Relaxed surfaces of PbLi4Te3 (R-3m)

Miller indices refer to the conventional cell with roughly a = 4.5 Å, c = 34.0 Å. A slab's termination, or an adsorbate's site, needn't be the most stable one. Unless it was free, the lattice is the bulk crystal's, which may come from another functional.

A (10-14) slab (12 Li, 3 Pb and 9 Te atoms), relaxed in r2SCAN+rVV10:
24
Lattice="4.5972 0 0 0 12.4671 0 0 0 24.0196" pbc="T T F"
Li 0 5.4 7.488
Li 2.299 1.435 7.85
Te 2.299 6.766 7.974
Te 0 2.805 8.415
Pb 0 9.03 8.534
Te 2.299 11.335 8.814
Li 2.299 4.244 9.23
Li 0 0.24 9.607
Li 2.299 7.018 10.724
Li 0 3.156 11.188
Te 0 8.469 11.561
Te 2.299 4.538 12.01
Pb 2.299 10.772 12.01
Te 0 0.608 12.459
Li 0 5.921 12.832
Li 2.299 2.058 13.296
Li 0 8.837 14.413
Li 2.299 4.833 14.79
Te 2.299 10.209 15.206
Pb 0 0.046 15.485
Te 0 6.272 15.604
Te 2.299 2.31 16.046
Li 2.299 7.642 16.17
Li 0 3.677 16.532

A (0001) slab (4 Li, 1 Pb and 3 Te atoms), relaxed in r2SCAN+rVV10 with the first 2 atoms held:
8
Lattice="4.5972 0 0 -2.2986 3.9813 0 0 0 23.8083" pbc="T T F"
Li 0 2.654 10.942
Te 2.299 1.327 11.857
Li 0 0 7.44
Te 0 2.654 8.104
Li 2.299 1.327 9.074
Pb 0 0 13.77
Te 0 2.654 15.737
Li 2.299 1.327 16.366

A (10-11) slab (24 Li, 6 Pb and 18 Te atoms), relaxed in r2SCAN+rVV10:
48
Lattice="9.1943 0 0 -2.2986 11.3583 0 0 0 26.282" pbc="T T F"
Pb -0.011 0.344 7.512
Li 2.246 4.797 8.231
Li 6.95 4.795 8.19
Te 2.271 2.068 8.303
Te 6.92 2.071 8.297
Te 4.596 5.881 9.141
Li 4.536 8.619 9.11
Li 0.054 8.674 9.135
Te -0.001 5.97 9.179
Li 4.605 3.066 9.523
Li -0.008 3.155 9.555
Te 2.308 9.798 10.042
Te 6.882 9.795 9.957
Li 6.887 6.928 10.389
Li 2.297 7.013 10.44
Pb 2.37 0.577 11.106
Pb 6.827 0.555 11.141
Li 0.013 5.306 11.917
Li 4.581 5.321 11.895
Te 0.002 2.52 12.284
Te 4.593 2.536 12.265
Li 2.327 9.161 12.732
Li 6.873 9.192 12.802
Te 2.299 6.377 13.141
Te 6.896 6.377 13.141
Li 6.919 3.562 13.48
Li 2.27 3.593 13.55
Te 0.004 10.218 14.017
Te 4.595 10.234 13.998
Li 0.016 7.433 14.387
Li 4.584 7.447 14.365
Pb 0.069 0.84 15.141
Pb 4.526 0.818 15.176
Li 2.3 5.741 15.842
Li 6.904 5.826 15.893
Te 2.29 2.956 16.24
Te 6.91 2.959 16.325
Li 4.606 9.599 16.727
Li -0.007 9.688 16.759
Li 4.543 4.08 17.147
Te 4.598 6.784 17.103
Te 0.001 6.873 17.141
Li 0.061 4.135 17.172
Te 2.326 10.686 17.979
Te 6.871 10.682 17.985
Li 2.352 7.956 18.051
Li 6.842 7.959 18.092
Pb 6.907 1.052 18.77

A (10-17) slab (16 Li, 4 Pb and 12 Te atoms), relaxed in r2SCAN+rVV10 with the first 13 atoms held:
32
Lattice="4.5972 0 0 -2.2986 14.6132 0 0 0 25.8671" pbc="T T F"
Te 2.299 10.531 10.723
Li 0 12.085 11.162
Li 2.299 0.619 12.008
Te 0 6.81 12.067
Pb 2.299 4.49 12.259
Te 0 2.169 12.451
Li 2.299 8.36 12.511
Li 2.299 11.508 13.357
Te 0 13.062 13.796
Li 0 0.002 14.236
Li 0 3.15 15.082
Te 2.299 9.341 15.141
Pb 0 7.021 15.333
Li 2.299 6.459 7.417
Te 0 7.953 7.647
Li 2.299 9.288 8.21
Te 2.299 4.241 9.078
Li 2.299 12.902 9.295
Pb 0 1.993 9.365
Te 0 14.268 9.396
Li 0 5.846 9.455
Li 0 8.93 10.242
Te 2.299 4.666 15.588
Li 0 10.955 15.647
Li 0 13.974 16.423
Te 0 0.965 16.855
Li 2.299 2.364 17.074
Li 2.299 5.956 18.017
Pb 2.299 9.532 18.24
Te 0 11.881 18.242
Li 2.299 13.296 18.408
Te 0 7.272 18.527
